Relaxed surfaces of Pb2ClBrF2 (P4/nmm)

Miller indices refer to the conventional cell with roughly a = 4.1 Å, c = 14.8 Å. A slab's termination, or an adsorbate's site, needn't be the most stable one. Unless it was free, the lattice is the bulk crystal's, which may come from another functional.

A (110) slab (8 Br, 8 Cl, 16 F and 16 Pb atoms), relaxed in r2SCAN+rVV10:
48
Lattice="5.8346 0 0 0 14.7977 0 0 0 26.0893" pbc="T T F"
F 4.336 3.542 7.439
F 4.416 11.256 7.439
Pb 5.527 5.07 8.646
Br 2.901 6.249 8.602
Br 0.017 8.548 8.602
Pb 3.225 9.728 8.646
Pb 3.161 2.053 8.746
Pb 5.591 12.745 8.746
Cl 5.793 1.075 8.757
Cl 2.959 13.723 8.757
F 1.469 3.576 10.127
F 1.448 11.221 10.127
F 4.377 3.591 10.163
F 4.375 11.207 10.163
Br 5.798 6.248 11.546
Br 2.954 8.55 11.546
Cl 2.946 1.094 11.582
Pb 0.114 2.125 11.588
Pb 2.795 5.068 11.565
Pb 0.122 9.729 11.565
Pb 2.803 12.672 11.588
Cl 5.806 13.704 11.582
F 1.464 3.601 13.035
F 1.453 11.197 13.035
F 4.382 3.601 13.054
F 4.37 11.197 13.054
Cl 0.029 1.094 14.508
Pb 3.032 2.125 14.501
Pb 5.712 5.068 14.524
Br 2.881 6.248 14.543
Br 0.036 8.55 14.543
Pb 3.04 9.729 14.524
Pb 5.72 12.672 14.501
Cl 2.888 13.704 14.508
F 1.46 3.591 15.926
F 1.458 11.207 15.926
F 4.386 3.576 15.962
F 4.366 11.221 15.962
Cl 2.876 1.075 17.333
Pb 0.244 2.053 17.343
Pb 2.674 12.745 17.343
Cl 0.041 13.723 17.333
Pb 2.61 5.07 17.443
Pb 0.308 9.728 17.443
Br 5.818 6.249 17.488
Br 2.934 8.548 17.488
F 1.419 3.542 18.65
F 1.499 11.256 18.65

A (110) slab (12 Br, 12 Cl, 24 F and 24 Pb atoms), relaxed in r2SCAN+rVV10 with the first 28 atoms held:
72
Lattice="5.8346 0 0 0 14.7977 0 0 0 31.9239" pbc="T T F"
F 1.459 3.552 13.045
F 4.376 3.552 13.045
F 1.459 11.246 13.045
F 4.376 11.246 13.045
Cl 0 1.064 14.503
Pb 2.917 2.091 14.503
Pb 0 5.019 14.503
Br 2.917 6.244 14.503
Br 0 8.554 14.503
Pb 2.917 9.778 14.503
Pb 0 12.707 14.503
Cl 2.917 13.734 14.503
F 1.459 3.552 15.962
F 4.376 3.552 15.962
F 1.459 11.246 15.962
F 4.376 11.246 15.962
Cl 2.917 1.064 17.421
Pb 0 2.091 17.421
Pb 2.917 5.019 17.421
Br 0 6.244 17.421
Br 2.917 8.554 17.421
Pb 0 9.778 17.421
Pb 2.917 12.707 17.421
Cl 0 13.734 17.421
F 1.459 3.552 18.879
F 4.376 3.552 18.879
F 1.459 11.246 18.879
F 4.376 11.246 18.879
F 4.343 3.549 7.439
F 4.409 11.249 7.439
Br 2.915 6.25 8.626
Br 0.002 8.547 8.626
Cl 5.784 1.068 8.749
Pb 3.148 2.06 8.734
Pb 5.554 5.061 8.654
Pb 3.198 9.737 8.654
Pb 5.604 12.737 8.734
Cl 2.968 13.73 8.749
F 1.468 3.561 10.12
F 1.449 11.237 10.12
F 4.382 3.578 10.158
F 4.37 11.22 10.158
Br 5.808 6.225 11.546
Br 2.943 8.573 11.546
Cl 2.938 1.089 11.577
Pb 0.07 2.095 11.585
Pb 2.836 5.043 11.564
Pb 0.081 9.755 11.564
Pb 2.848 12.702 11.585
Cl 5.814 13.709 11.577
Cl 0.021 1.089 20.346
Pb 2.987 2.095 20.338
Pb 5.765 12.702 20.338
Cl 2.896 13.709 20.346
Pb 5.754 5.043 20.36
Br 2.891 6.225 20.378
Br 0.026 8.573 20.378
Pb 2.998 9.755 20.36
F 1.464 3.578 21.766
F 4.386 3.561 21.803
F 1.453 11.22 21.766
F 4.366 11.237 21.803
Cl 2.867 1.068 23.175
Pb 0.23 2.06 23.19
Pb 2.687 12.737 23.19
Cl 0.05 13.73 23.175
Pb 2.636 5.061 23.27
Br 5.833 6.25 23.298
Br 2.919 8.547 23.298
Pb 0.281 9.737 23.27
F 1.425 3.549 24.485
F 1.492 11.249 24.485
